Relaxed structures from a DFT study of interstitial H near the interface of HfO2 on Si(001)

They can include metastable forms and reference structures, such as a clean host or a free molecule. Learned potentials proposed many of the starting structures, and made any amorphous part.

A periodic cell (H5Hf39O90Si104, net moment 1 μB), relaxed in r2SCAN:
238
Lattice="10.8885 0 0 0 10.8885 0 -0.3885 -0.5417 31.6355" pbc="T T T"
O 1.342 9.35 0.154
O 1.202 4.148 0.269
Si 7.647 8.381 0.376
Si 0.169 10.477 0.395
Si 5.371 10.712 0.425
Si 2.416 3.072 0.533
Si 10.878 5.188 0.646
Si 7.457 3.178 0.727
Si 5.837 4.971 0.716
Si 2.404 8.218 0.679
Si 1.245 1.312 1.669
Si 9.336 9.474 1.688
Si 6.548 1.337 1.837
Si 9.313 4.024 1.919
Si 3.985 4.103 1.92
Si 6.705 6.793 1.888
Si 3.939 9.499 1.873
Si 1.151 6.746 1.961
Si 8.025 -0.021 3.104
Si 10.737 2.601 3.138
Si 2.561 0.015 3.167
Si 5.293 8.123 3.222
Si 10.639 8.15 3.195
Si 5.229 2.657 3.276
Si 2.598 5.441 3.265
Si 8.061 5.47 3.287
Si 9.366 1.302 4.535
Si 1.202 4.014 4.523
Si 1.168 9.524 4.513
Si 6.677 9.514 4.521
Si 3.885 1.314 4.62
Si 6.639 4.063 4.567
Si 3.922 6.804 4.617
Si 9.393 6.802 4.647
Si 5.302 -0.042 5.912
Si 10.711 -0.038 5.918
Si 2.537 2.694 5.946
Si 8.017 2.688 5.9
Si 5.281 5.416 5.946
Si 10.769 5.397 5.921
Si 2.53 8.171 5.913
Si 7.999 8.167 5.939
Si 1.175 1.331 7.283
Si 6.651 1.331 7.281
Si 3.912 4.056 7.306
Si 9.379 4.05 7.263
Si 1.211 6.776 7.297
Si 6.645 6.794 7.285
Si 3.923 9.501 7.269
Si 9.362 9.504 7.31
Si 2.562 -0.023 8.614
Si 10.724 2.702 8.643
Si 8.024 5.427 8.611
Si 5.269 8.136 8.641
Si 8 -0.025 8.668
Si 5.287 2.688 8.651
Si 2.568 5.427 8.674
Si 10.718 8.127 8.657
Si 3.897 1.326 10.001
Si 9.372 1.35 10.008
Si 1.19 4.057 10.021
Si 6.667 4.084 9.973
Si 3.945 6.779 10.033
Si 9.358 6.757 10.024
Si 1.224 9.498 9.979
Si 6.615 9.493 10.019
Si -0.12 -0.014 11.328
Si 8.028 2.75 11.341
Si 5.237 -0.034 11.373
Si 2.558 2.695 11.377
Si 5.311 5.4 11.377
Si 10.733 5.414 11.402
Si 7.953 8.09 11.371
Si 2.573 8.152 11.362
Si 6.596 1.423 12.622
Si 9.381 9.488 12.595
Si 3.949 4.036 12.731
Si 1.263 6.765 12.725
Si 1.2 1.34 12.756
Si 9.373 4.062 12.786
Si 6.612 6.735 12.816
Si 3.887 9.495 12.782
Si 8 0.035 13.806
Si -0.153 8.143 13.98
Si 5.289 2.694 14.132
Si 2.651 5.409 14.109
Si 2.557 0.008 14.16
Si -0.121 2.713 14.151
Si 8.002 5.375 14.195
Si 5.203 8.099 14.162
Si 6.69 9.596 15.157
Si 9.241 1.321 15.296
Si 9.47 6.776 15.398
Si 1.12 9.508 15.38
Si 1.31 4.064 15.503
Si 3.973 1.307 15.56
Si 6.625 4.014 15.601
Si 3.929 6.705 15.663
Si 8.121 8.345 16.436
Si 10.333 -0.277 16.564
Si 5.559 -0.012 16.749
Si 0.243 5.769 16.714
Si 7.697 2.288 16.795
Si 2.919 2.953 16.892
Si 5.171 5.183 17.097
Si 2.131 7.108 17.176
O 9.196 9.482 17.199
O 6.64 1.111 17.33
O 6.988 7.648 17.329
O 4.065 3.987 17.557
H 1.897 8.396 17.871
O 10.582 0.438 18.025
H 8.394 2.828 17.986
O 5.008 9.895 17.96
O 10.647 5.219 18.153
O 2.347 2.332 18.294
H 2.558 6.16 18.265
O 5.739 5.752 18.529
Hf 5.975 8.008 19.031
Hf 9.227 10.229 19.311
O 7.715 8.984 19.403
Hf 0.989 1.399 19.467
O 1.664 10.3 19.541
O 3.911 7.918 19.57
Hf 3.671 10.007 19.701
O 10.555 2.815 19.827
O 8.078 0.894 19.889
O 4.322 1.068 19.925
O 8.551 6.149 19.862
O 5.965 3.016 20.032
Hf 10.066 4.833 19.992
Hf 3.929 3.167 20.198
O 10.109 8.735 20.301
Hf 6.809 4.96 20.443
O 2.466 4.545 20.485
O 5.487 9.742 20.619
O 8.475 3.763 20.673
O 10.479 0.365 20.791
Hf 6.237 0.906 20.773
O 6.499 7.142 20.751
O 4.798 5.066 21.042
O 2.078 1.963 21.075
Hf 3.325 6.621 21.117
Hf 8.375 7.849 21.176
Hf 9.204 1.993 21.399
O 0.343 5.282 21.539
Hf 0.853 9.58 21.479
O 1.514 7.646 21.568
O 2.944 10.073 21.632
O 7.623 9.894 21.885
O 7.298 1.94 22.193
O 4.041 2.883 22.235
Hf 1.653 3.813 22.284
O 4.402 7.675 22.316
O 9.132 6.345 22.417
O 6.884 4.948 22.493
O 5.235 0.471 22.645
O -0.234 2.832 22.572
Hf 3.193 0.87 22.744
Hf 5.693 9.112 22.743
O 10.177 8.736 22.847
O 3.027 5.445 22.923
Hf 0.156 6.766 22.994
Hf 5.002 4.536 23.217
O 7.411 7.964 23.247
O 1.069 -0.246 23.267
O 9.226 0.77 23.393
O 2.037 2.262 23.685
Hf 8.616 9.759 23.716
Hf 7.83 6.01 24.017
Hf 0.209 1.484 24.095
Hf 6.773 1.493 24.101
O 0.861 5.047 24.059
O 1.633 7.739 24.338
O 5.961 3.25 24.407
O 6.673 10.359 24.428
O 3.3 -0.247 24.495
O 5.721 5.997 24.513
O 4.966 8.593 24.748
O 9.933 6.661 24.838
Hf 2.614 6.005 24.944
O 3.655 4.251 25.083
O 8.545 4.421 25.212
Hf 1.657 9.583 25.265
O 0.253 2.867 25.545
O 5.129 1.335 25.599
O 8.864 9.621 25.706
O 0.728 0.405 25.801
O 7.995 1.521 25.762
Hf 10.516 4.81 25.767
O 7.651 7.046 25.842
Hf 4.784 10.275 25.894
Hf 5.675 7.26 26.095
Hf 4.389 3.007 26.393
O 1.41 5.67 26.544
O 3.661 6.838 26.487
Hf 9.41 7.776 26.57
O 0.35 8.712 26.731
O 3.055 9.49 26.788
Hf 7.804 3.293 26.852
O 5.944 4.196 26.893
O 6.231 9.202 27.048
Hf 8.014 -0.13 27.311
O 2.516 2.701 27.339
Hf 0.486 1.832 27.364
O 9.779 3.387 27.361
O 9.894 5.997 27.511
O 4.499 0.324 27.942
O 9.824 0.502 27.865
O 7.102 1.705 28.018
Hf 2.337 6.675 28.116
O 6.121 6.738 28.111
O 8.899 8.903 28.215
O 1.439 0.226 28.554
O 7.83 4.33 28.745
O 3.681 5.296 28.676
Hf -0.066 9.725 28.687
O 4.74 2.957 28.764
Hf 3.127 9.934 28.809
Hf 5.861 4.895 28.88
Hf 10.098 4.632 29.021
O 1.645 8.466 29
O 0.54 2.981 29.094
O 6.941 -0.439 29.189
Hf 2.517 3.625 29.152
O 1.206 5.373 29.18
O 4.387 8.449 29.248
Hf 6.37 8.483 29.176
Hf 5.638 1.171 29.276
O 7.496 7.357 30.486
O 10.214 10.24 30.516
O 4.436 -0.026 30.651
O 2.789 2.43 30.736
O 5.365 4.868 30.797
H 7.279 2.296 30.883
O 9.778 5.122 30.916
H 2.667 6.997 31.16
O 6.099 9.02 31.578

A periodic cell (H5Hf39O90Si104, charge -1), relaxed in r2SCAN:
238
Lattice="10.8885 0 0 0 10.8885 0 -0.3885 -0.5417 31.6355" pbc="T T T"
O 1.347 9.351 0.15
O 1.201 4.148 0.267
Si 7.648 8.383 0.376
Si 0.169 10.473 0.389
Si 5.379 10.719 0.43
Si 2.41 3.068 0.535
Si 10.874 5.186 0.642
Si 7.461 3.174 0.73
Si 5.841 4.967 0.714
Si 2.407 8.219 0.681
Si 1.241 1.31 1.67
Si 9.338 9.473 1.689
Si 6.552 1.337 1.848
Si 9.314 4.024 1.924
Si 3.985 4.1 1.918
Si 6.706 6.792 1.886
Si 3.942 9.502 1.872
Si 1.15 6.746 1.958
Si 8.029 -0.022 3.11
Si 10.737 2.601 3.142
Si 2.561 0.015 3.168
Si 5.295 8.123 3.222
Si 10.641 8.149 3.197
Si 5.229 2.658 3.281
Si 2.598 5.44 3.263
Si 8.061 5.472 3.29
Si 9.369 1.302 4.541
Si 1.204 4.014 4.526
Si 1.169 9.523 4.516
Si 6.678 9.513 4.525
Si 3.884 1.315 4.624
Si 6.639 4.065 4.572
Si 3.924 6.804 4.617
Si 9.393 6.803 4.652
Si 5.303 -0.043 5.916
Si 10.713 -0.038 5.925
Si 8.017 2.689 5.904
Si 10.77 5.398 5.926
Si 2.532 8.17 5.915
Si 7.999 8.169 5.946
Si 2.537 2.694 5.953
Si 5.281 5.417 5.951
Si 1.175 1.33 7.293
Si 6.652 1.331 7.286
Si 9.382 4.05 7.267
Si 3.913 4.056 7.312
Si 1.215 6.777 7.301
Si 6.645 6.795 7.293
Si 3.922 9.501 7.273
Si 9.364 9.505 7.318
Si 2.562 -0.024 8.623
Si 8.03 5.428 8.615
Si 5.264 8.135 8.647
Si 8.002 -0.021 8.677
Si 5.289 2.688 8.657
Si 10.723 2.701 8.653
Si 2.569 5.426 8.681
Si 10.725 8.13 8.662
Si 3.897 1.326 10.009
Si 9.373 1.353 10.024
Si 1.191 4.058 10.031
Si 6.673 4.083 9.975
Si 3.944 6.776 10.044
Si 9.369 6.758 10.026
Si 1.225 9.499 9.995
Si 6.612 9.494 10.019
Si -0.121 -0.013 11.346
Si 5.236 -0.034 11.381
Si 2.559 2.697 11.388
Si 8.031 2.76 11.356
Si 5.326 5.401 11.378
Si 10.737 5.416 11.414
Si 2.567 8.143 11.38
Si 7.957 8.094 11.358
Si 6.594 1.426 12.628
Si 9.375 9.477 12.599
Si 3.962 4.038 12.732
Si 1.205 1.347 12.776
Si 9.368 4.084 12.807
Si 6.652 6.724 12.807
Si 1.244 6.772 12.757
Si 3.894 9.483 12.791
Si 7.999 0.037 13.804
Si 10.656 8.108 14.003
Si 5.29 2.695 14.144
Si 2.669 5.412 14.114
Si 5.242 8.075 14.137
Si 2.552 -0.006 14.163
Si -0.113 2.742 14.164
Si 8.056 5.431 14.241
Si 6.72 9.567 15.154
Si 9.241 1.332 15.289
Si 1.109 9.471 15.375
Si 1.367 4.057 15.516
Si 3.987 1.271 15.568
Si 6.63 4.042 15.589
Si 3.949 6.728 15.647
Si 9.592 6.68 15.55
Si 8.162 8.281 16.402
Si 10.321 -0.278 16.537
Si 2.035 7.733 16.604
Si 5.583 -0.043 16.736
Si 7.684 2.295 16.775
Si 2.958 2.935 16.89
Si 0.749 5.774 16.959
Si 5.171 5.181 17.099
O 9.189 9.484 17.189
O 6.646 1.1 17.319
O 6.997 7.646 17.319
O 4.143 3.922 17.582
H 2.102 5.457 17.701
O 10.584 0.437 18.007
H 8.386 2.822 17.971
H 2.29 8.243 17.971
O 5.028 9.874 17.967
O -0.202 5.403 18.227
O 2.374 2.34 18.314
O 5.748 5.746 18.535
Hf 5.973 7.992 19.001
Hf 9.22 10.215 19.279
Hf 0.978 1.396 19.439
O 7.703 8.977 19.407
O 1.656 10.295 19.536
O 3.901 7.874 19.573
Hf 3.66 9.978 19.678
O 10.56 2.832 19.802
O 8.067 0.875 19.877
O 4.303 1.045 19.924
O 8.526 6.149 19.881
O 5.945 2.996 20.031
Hf 10.068 4.852 19.982
Hf 3.909 3.151 20.147
O 10.096 8.735 20.295
Hf 6.794 4.954 20.423
O 2.458 4.54 20.48
O 8.458 3.752 20.633
O 5.462 9.727 20.62
O 10.47 0.368 20.77
Hf 6.224 0.893 20.757
O 6.48 7.148 20.752
O 4.788 5.056 21.033
O 2.062 1.952 21.064
Hf 3.313 6.604 21.109
Hf 8.357 7.841 21.163
Hf 9.191 1.996 21.362
O 0.337 5.274 21.544
Hf 0.84 9.577 21.459
O 1.499 7.642 21.567
O 2.933 10.062 21.62
O 7.592 9.891 21.892
O 7.293 1.932 22.172
O 4.024 2.874 22.214
Hf 1.648 3.796 22.266
O 4.382 7.656 22.324
O 9.123 6.339 22.419
O 6.875 4.943 22.481
O 5.229 0.47 22.639
O -0.247 2.817 22.556
Hf 3.188 0.869 22.713
Hf 5.674 9.094 22.724
O 10.159 8.73 22.844
O 3.018 5.423 22.922
Hf 0.146 6.761 22.988
Hf 4.994 4.514 23.195
O 7.393 7.953 23.247
O 1.051 -0.264 23.261
O 9.203 0.759 23.394
O 2.025 2.245 23.673
Hf 8.598 9.747 23.705
Hf 7.812 6 24.004
Hf 0.194 1.471 24.075
Hf 6.766 1.482 24.075
O 0.85 5.037 24.057
O 1.625 7.723 24.339
O 5.973 3.242 24.387
O 6.646 10.351 24.438
O 3.291 -0.259 24.476
O 5.701 5.981 24.506
O 4.95 8.575 24.744
O 9.923 6.652 24.837
Hf 2.606 5.983 24.932
O 3.644 4.226 25.081
O 8.533 4.412 25.202
Hf 1.65 9.577 25.241
O 0.234 2.852 25.532
O 5.112 1.335 25.582
O 8.845 9.608 25.699
O 0.718 0.395 25.79
O 7.98 1.509 25.756
Hf 10.502 4.798 25.755
O 7.635 7.028 25.841
Hf 4.784 10.268 25.868
Hf 5.657 7.245 26.085
Hf 4.366 2.988 26.396
O 1.398 5.645 26.537
O 3.646 6.816 26.486
Hf 9.395 7.765 26.559
O 0.336 8.704 26.722
Hf 7.783 3.283 26.831
O 3.05 9.476 26.769
O 5.924 4.182 26.886
O 6.22 9.193 27.043
Hf 7.997 -0.137 27.296
Hf 0.467 1.82 27.349
O 2.494 2.687 27.338
O 9.759 3.373 27.35
O 9.883 5.986 27.506
O 4.486 0.322 27.927
O 9.81 0.486 27.856
O 7.089 1.7 28.01
Hf 2.309 6.651 28.102
O 6.099 6.729 28.111
O 8.885 8.889 28.21
O 1.426 0.211 28.542
O 7.814 4.324 28.733
O 3.658 5.284 28.683
Hf -0.079 9.711 28.674
O 4.72 2.948 28.761
Hf 3.115 9.918 28.773
Hf 5.843 4.883 28.871
Hf 10.071 4.616 29.011
O 1.637 8.448 28.983
O 0.515 2.965 29.088
O 6.934 -0.443 29.178
Hf 2.49 3.611 29.151
O 1.183 5.356 29.176
Hf 6.372 8.479 29.167
Hf 5.624 1.161 29.267
O 4.394 8.469 29.264
O 7.497 7.36 30.485
O 10.211 10.225 30.509
O 4.453 -0.006 30.663
O 2.774 2.421 30.733
O 5.369 4.858 30.794
H 7.283 2.29 30.887
O 9.767 5.108 30.911
H 2.669 6.997 31.161
O 6.106 9.027 31.585

A periodic cell (H5Hf39O90Si104, charge -1), relaxed in r2SCAN:
238
Lattice="10.8885 0 0 0 10.8885 0 -0.3885 -0.5417 31.6355" pbc="T T T"
O 1.345 9.334 0.154
O 1.202 4.135 0.27
Si 7.649 8.372 0.371
Si 0.17 10.459 0.395
Si 5.382 10.713 0.433
Si 2.413 3.054 0.531
Si 10.875 5.172 0.646
Si 7.461 3.161 0.73
Si 5.841 4.955 0.715
Si 2.41 8.204 0.678
Si 1.247 1.293 1.671
Si 9.341 9.454 1.69
Si 6.561 1.322 1.851
Si 9.318 4.004 1.924
Si 3.989 4.079 1.918
Si 6.711 6.777 1.885
Si 3.948 9.485 1.87
Si 1.157 6.728 1.958
Si 8.034 -0.043 3.112
Si 10.741 2.58 3.143
Si 2.566 -0.007 3.169
Si 5.297 8.103 3.222
Si 10.646 8.129 3.196
Si 5.234 2.638 3.282
Si 2.601 5.418 3.262
Si 8.065 5.451 3.29
Si 9.376 1.277 4.543
Si 1.21 3.991 4.527
Si 1.175 9.498 4.517
Si 6.684 9.489 4.526
Si 3.892 1.29 4.624
Si 6.644 4.041 4.573
Si 3.928 6.777 4.616
Si 9.402 6.779 4.65
Si 5.308 -0.07 5.917
Si 10.719 -0.065 5.926
Si 8.022 2.662 5.905
Si 10.775 5.372 5.926
Si 2.535 8.139 5.917
Si 8.007 8.14 5.944
Si 2.544 2.668 5.952
Si 5.283 5.389 5.951
Si 1.184 1.302 7.29
Si 6.66 1.301 7.289
Si 3.921 4.024 7.316
Si 9.386 4.023 7.267
Si 1.221 6.744 7.308
Si 6.652 6.764 7.286
Si 3.928 9.469 7.271
Si 9.372 9.473 7.317
Si 2.571 -0.055 8.62
Si 10.732 2.674 8.647
Si 8.028 5.395 8.614
Si 5.274 8.102 8.639
Si 8.008 -0.058 8.676
Si 5.296 2.652 8.663
Si 2.575 5.388 8.689
Si 10.729 8.097 8.668
Si 3.907 1.284 10.014
Si 9.385 1.319 10.012
Si 1.199 4.011 10.04
Si 6.678 4.048 9.984
Si 3.96 6.743 10.037
Si 9.365 6.721 10.026
Si 1.238 9.467 9.993
Si 6.618 9.456 10.02
Si -0.108 -0.038 11.338
Si 5.244 -0.083 11.388
Si 2.573 2.647 11.398
Si 8.04 2.709 11.351
Si 5.316 5.357 11.385
Si 10.741 5.385 11.405
Si 2.588 8.112 11.369
Si 7.955 8.054 11.368
Si 6.601 1.38 12.632
Si 9.371 9.465 12.584
Si 3.926 4.025 12.746
Si 1.287 6.714 12.723
Si 1.224 1.289 12.795
Si 9.392 4.022 12.792
Si 6.624 6.697 12.817
Si 3.912 9.431 12.81
Si 8.015 0.009 13.831
Si -0.15 8.119 13.919
Si 5.281 2.662 14.113
Si 2.752 5.486 14.148
Si 2.568 -0.077 14.198
Si -0.075 2.708 14.17
Si 8.01 5.335 14.188
Si 5.245 8.045 14.193
Si 6.725 9.552 15.189
Si 9.292 1.295 15.29
Si 9.521 6.727 15.344
Si 1.145 9.368 15.435
Si 1.387 4.089 15.473
Si 3.993 1.265 15.561
Si 6.611 3.976 15.581
Si 4.075 6.894 15.971
Si 8.203 8.283 16.422
Si 10.363 10.573 16.557
Si 0.344 5.81 16.684
Si 1.941 7.578 16.728
Si 5.604 -0.011 16.766
Si 7.74 2.287 16.757
Si 2.922 2.915 16.88
Si 5.158 5.109 17.111
H 4.762 7.794 17.107
O 9.232 9.445 17.2
O 6.693 1.115 17.317
O 7.206 7.489 17.377
O 4.062 3.915 17.619
H 8.433 2.854 17.941
O 10.584 0.412 18.024
O 5.064 9.971 18.039
H 1.928 8.062 18.133
O -0.072 5.364 18.183
O 2.312 2.282 18.26
O 5.774 5.67 18.529
Hf 5.943 7.955 18.872
Hf 9.186 10.23 19.293
O 7.637 9.028 19.374
Hf 0.972 1.386 19.458
O 3.884 7.905 19.577
O 1.661 10.294 19.567
Hf 3.677 9.998 19.727
O 10.556 2.835 19.79
O 8.065 0.915 19.878
Hf 10.097 4.857 19.948
O 8.57 6.159 19.861
O 4.296 1.083 19.964
O 5.95 3.016 20.042
Hf 3.917 3.181 20.178
O 10.046 8.756 20.326
Hf 6.799 4.962 20.407
O 2.45 4.572 20.465
O 8.481 3.784 20.633
O 6.456 7.126 20.644
O 5.437 9.768 20.7
O 10.458 0.379 20.785
Hf 6.228 0.903 20.781
O 4.785 5.072 21.038
O 2.054 1.986 21.07
Hf 3.329 6.641 21.122
Hf 8.29 7.848 21.121
Hf 9.19 2.022 21.366
O 0.312 5.294 21.536
Hf 0.833 9.601 21.483
O 1.496 7.664 21.57
O 2.928 10.087 21.66
O 7.584 9.951 21.893
O 7.297 1.966 22.181
O 4.004 2.919 22.232
Hf 1.642 3.83 22.267
O 4.411 7.673 22.333
O 9.109 6.408 22.418
O 6.874 4.986 22.476
O -0.25 2.844 22.558
O 5.223 0.535 22.677
Hf 3.175 0.909 22.732
Hf 5.651 9.155 22.76
O 3.01 5.455 22.925
O 10.195 8.782 22.896
Hf 0.133 6.794 22.983
Hf 4.995 4.552 23.202
O 7.361 7.986 23.206
O 1.062 -0.211 23.267
O 9.2 0.786 23.406
O 2.015 2.29 23.684
Hf 8.598 9.772 23.697
Hf 7.807 6.04 24
Hf 0.186 1.505 24.083
Hf 6.762 1.511 24.081
O 0.838 5.07 24.053
O 1.626 7.755 24.343
O 5.973 3.273 24.383
O 3.286 -0.215 24.499
O 5.699 6.013 24.513
O 6.638 10.377 24.453
O 9.914 6.679 24.836
O 4.924 8.609 24.765
Hf 2.594 6.012 24.934
O 3.642 4.26 25.087
O 8.519 4.448 25.207
Hf 1.644 9.608 25.246
O 0.227 2.885 25.541
O 5.115 1.372 25.607
O 8.84 9.642 25.698
O 0.707 0.425 25.798
O 7.976 1.537 25.765
Hf 10.49 4.829 25.757
O 7.625 7.083 25.823
Hf 4.774 10.305 25.891
Hf 5.646 7.275 26.092
Hf 4.354 3.021 26.408
O 1.385 5.673 26.539
O 3.635 6.84 26.492
Hf 9.388 7.798 26.555
O 0.328 8.733 26.726
Hf 7.773 3.309 26.834
O 3.038 9.504 26.781
O 5.916 4.212 26.891
O 6.213 9.222 27.053
Hf 7.99 -0.11 27.297
O 2.482 2.715 27.346
Hf 0.456 1.846 27.356
O 9.748 3.4 27.355
O 9.868 6.015 27.506
O 4.477 0.344 27.943
O 9.801 0.513 27.867
O 7.081 1.726 28.019
Hf 2.301 6.674 28.106
O 6.095 6.753 28.11
O 8.874 8.914 28.21
O 1.418 0.235 28.551
O 7.805 4.349 28.74
O 3.649 5.306 28.69
Hf -0.086 9.735 28.674
O 4.713 2.972 28.761
Hf 3.107 9.938 28.786
Hf 5.836 4.908 28.875
Hf 10.059 4.642 29.013
O 1.63 8.469 28.989
O 0.504 2.99 29.094
O 6.928 -0.419 29.187
Hf 2.48 3.633 29.159
O 1.172 5.379 29.18
Hf 6.37 8.501 29.171
Hf 5.62 1.185 29.277
O 4.39 8.489 29.267
O 7.493 7.357 30.477
O 10.211 10.223 30.518
O 4.454 0.003 30.675
O 2.771 2.419 30.726
O 5.361 4.858 30.799
H 7.284 2.277 30.888
O 9.764 5.105 30.922
H 2.669 6.986 31.155
O 6.109 9.022 31.582

A periodic cell (H5Hf39O90Si104, net moment 1 μB), relaxed in r2SCAN:
238
Lattice="10.8885 0 0 0 10.8885 0 -0.3885 -0.5417 31.6355" pbc="T T T"
O 1.336 9.339 0.157
O 1.197 4.139 0.272
Si 7.644 8.373 0.375
Si 0.165 10.467 0.397
Si 5.369 10.707 0.426
Si 2.41 3.061 0.534
Si 10.872 5.178 0.647
Si 7.453 3.168 0.728
Si 5.834 4.961 0.717
Si 2.4 8.208 0.678
Si 1.241 1.301 1.671
Si 9.332 9.464 1.689
Si 6.547 1.327 1.84
Si 9.31 4.012 1.92
Si 3.982 4.091 1.92
Si 6.703 6.783 1.887
Si 3.936 9.489 1.87
Si 1.148 6.736 1.96
Si 8.022 -0.032 3.105
Si 10.733 2.588 3.139
Si 2.558 0.002 3.167
Si 5.289 8.111 3.22
Si 10.636 8.139 3.194
Si 5.226 2.646 3.277
Si 2.593 5.429 3.263
Si 8.057 5.458 3.287
Si 9.364 1.288 4.536
Si 1.199 4.001 4.522
Si 1.164 9.51 4.512
Si 6.673 9.501 4.52
Si 3.882 1.301 4.619
Si 6.636 4.05 4.567
Si 3.919 6.791 4.615
Si 9.391 6.79 4.646
Si 5.298 -0.057 5.91
Si 10.708 -0.052 5.918
Si 2.534 2.68 5.944
Si 8.013 2.673 5.899
Si 5.276 5.401 5.944
Si 10.765 5.384 5.919
Si 2.525 8.155 5.912
Si 7.996 8.153 5.936
Si 1.172 1.318 7.281
Si 6.649 1.313 7.28
Si 3.91 4.037 7.306
Si 9.377 4.036 7.259
Si 1.21 6.757 7.297
Si 6.641 6.779 7.28
Si 3.917 9.487 7.265
Si 9.359 9.488 7.308
Si 2.558 -0.036 8.612
Si 5.285 2.667 8.65
Si 10.72 2.687 8.64
Si 8.018 5.41 8.604
Si 5.263 8.121 8.631
Si 7.998 -0.042 8.667
Si 2.564 5.403 8.676
Si 10.718 8.112 8.654
Si 3.898 1.304 10.004
Si 9.372 1.335 10.006
Si 1.189 4.029 10.028
Si 6.668 4.061 9.968
Si 9.355 6.741 10.012
Si 3.943 6.761 10.022
Si 1.219 9.487 9.977
Si 6.607 9.475 10.011
Si -0.124 -0.025 11.33
Si 8.025 2.727 11.341
Si 2.577 8.141 11.348
Si 5.235 -0.057 11.378
Si 2.55 2.659 11.39
Si 5.311 5.381 11.36
Si 10.72 5.39 11.39
Si 7.947 8.074 11.353
Si 6.59 1.406 12.628
Si 9.352 9.485 12.578
Si 3.949 4.027 12.721
Si 1.238 6.774 12.696
Si 1.209 1.298 12.788
Si 9.374 4.038 12.787
Si 6.623 6.706 12.791
Si 3.891 9.461 12.788
Si 7.992 0.025 13.822
Si 10.693 8.141 13.939
Si 2.603 5.392 14.044
Si 5.277 2.678 14.129
Si 5.23 8.056 14.133
Si 2.555 -0.06 14.196
Si -0.106 2.706 14.153
Si 7.993 5.349 14.185
Si 6.692 9.563 15.166
Si 9.269 1.303 15.293
Si 9.473 6.744 15.368
Si 1.125 9.388 15.43
Si 1.33 4.074 15.507
Si 3.978 1.28 15.56
Si 6.607 3.999 15.593
Si 4.077 6.927 15.941
Si 8.149 8.312 16.432
Si 10.342 10.583 16.562
Si 0.298 5.813 16.694
Si 1.906 7.561 16.678
Si 5.582 -0.011 16.761
Si 7.723 2.292 16.77
Si 2.92 2.929 16.887
H 4.615 7.915 16.979
Si 5.168 5.14 17.127
O 9.2 9.463 17.196
O 6.677 1.111 17.306
O 7.094 7.565 17.367
O 4.048 3.962 17.582
O 10.586 0.414 18.023
H 8.416 2.847 17.959
O 5.048 9.952 18.017
H 2.029 8.003 18.09
O -0.07 5.363 18.198
O 2.322 2.289 18.262
O 5.766 5.694 18.548
Hf 5.962 7.978 18.983
Hf 9.21 10.228 19.306
O 7.68 9.003 19.4
Hf 0.986 1.388 19.469
O 3.896 7.89 19.574
O 1.666 10.287 19.553
Hf 3.675 9.997 19.725
O 10.564 2.829 19.792
O 8.077 0.903 19.881
O 8.576 6.15 19.861
O 4.318 1.066 19.959
O 5.969 3.009 20.04
Hf 10.102 4.848 19.972
Hf 3.941 3.168 20.222
O 10.085 8.743 20.312
Hf 6.819 4.949 20.441
O 2.471 4.557 20.48
O 8.497 3.774 20.661
O 6.493 7.124 20.708
O 5.465 9.726 20.659
O 10.473 0.371 20.787
Hf 6.244 0.88 20.786
O 2.075 1.972 21.073
O 4.805 5.059 21.058
Hf 3.331 6.621 21.136
Hf 8.35 7.845 21.158
Hf 9.201 2.005 21.386
O 0.336 5.283 21.543
Hf 0.846 9.583 21.485
O 1.511 7.65 21.577
O 2.94 10.072 21.65
O 7.603 9.927 21.891
O 7.302 1.944 22.187
O 4.034 2.89 22.253
Hf 1.653 3.817 22.285
O 4.416 7.664 22.333
O 9.129 6.37 22.421
O 6.892 4.959 22.496
O -0.233 2.831 22.562
O 5.234 0.486 22.663
Hf 3.188 0.878 22.75
Hf 5.678 9.126 22.764
O 3.024 5.441 22.934
O 10.185 8.753 22.865
Hf 0.151 6.776 22.999
Hf 5.011 4.541 23.227
O 7.397 7.974 23.228
O 1.069 -0.233 23.267
O 9.217 0.776 23.4
O 2.029 2.27 23.688
Hf 8.611 9.764 23.713
Hf 7.829 6.022 24.017
Hf 0.2 1.489 24.094
Hf 6.773 1.497 24.096
O 0.854 5.052 24.061
O 1.633 7.741 24.346
O 5.988 3.261 24.404
O 6.663 10.363 24.448
O 3.296 -0.238 24.502
O 5.719 6.005 24.518
O 9.929 6.667 24.842
O 4.95 8.599 24.762
Hf 2.609 6.002 24.95
O 3.66 4.251 25.094
O 8.539 4.433 25.215
Hf 1.654 9.589 25.267
O 0.244 2.871 25.547
O 5.122 1.352 25.598
O 8.863 9.63 25.705
O 0.721 0.41 25.802
O 7.992 1.524 25.765
Hf 10.509 4.815 25.769
O 7.644 7.066 25.836
Hf 4.783 10.288 25.899
Hf 5.666 7.266 26.101
Hf 4.374 3.006 26.414
O 1.403 5.667 26.549
O 3.653 6.838 26.494
Hf 9.404 7.783 26.57
O 0.346 8.717 26.736
Hf 7.791 3.298 26.845
O 3.051 9.494 26.791
O 5.933 4.2 26.898
O 6.226 9.209 27.055
Hf 8.007 -0.124 27.308
O 2.501 2.705 27.348
Hf 0.474 1.836 27.365
O 9.767 3.391 27.361
O 9.885 6.002 27.512
O 4.491 0.334 27.943
O 9.816 0.505 27.87
O 7.091 1.711 28.017
Hf 2.325 6.674 28.12
O 6.114 6.742 28.114
O 8.891 8.907 28.217
O 1.431 0.228 28.556
O 7.821 4.334 28.745
O 3.669 5.298 28.687
Hf -0.072 9.728 28.688
O 4.729 2.961 28.767
Hf 3.121 9.936 28.807
Hf 5.853 4.899 28.881
Hf 10.08 4.634 29.021
O 1.641 8.469 29.004
O 0.524 2.984 29.098
O 6.937 -0.432 29.193
Hf 2.5 3.629 29.16
O 1.192 5.376 29.186
Hf 6.37 8.489 29.177
Hf 5.633 1.175 29.279
O 4.388 8.46 29.254
O 7.494 7.353 30.485
O 10.209 10.234 30.52
O 4.436 -0.022 30.657
O 2.78 2.424 30.735
O 5.361 4.862 30.8
H 7.277 2.287 30.885
O 9.768 5.114 30.921
H 2.662 6.988 31.158
O 6.098 9.016 31.58
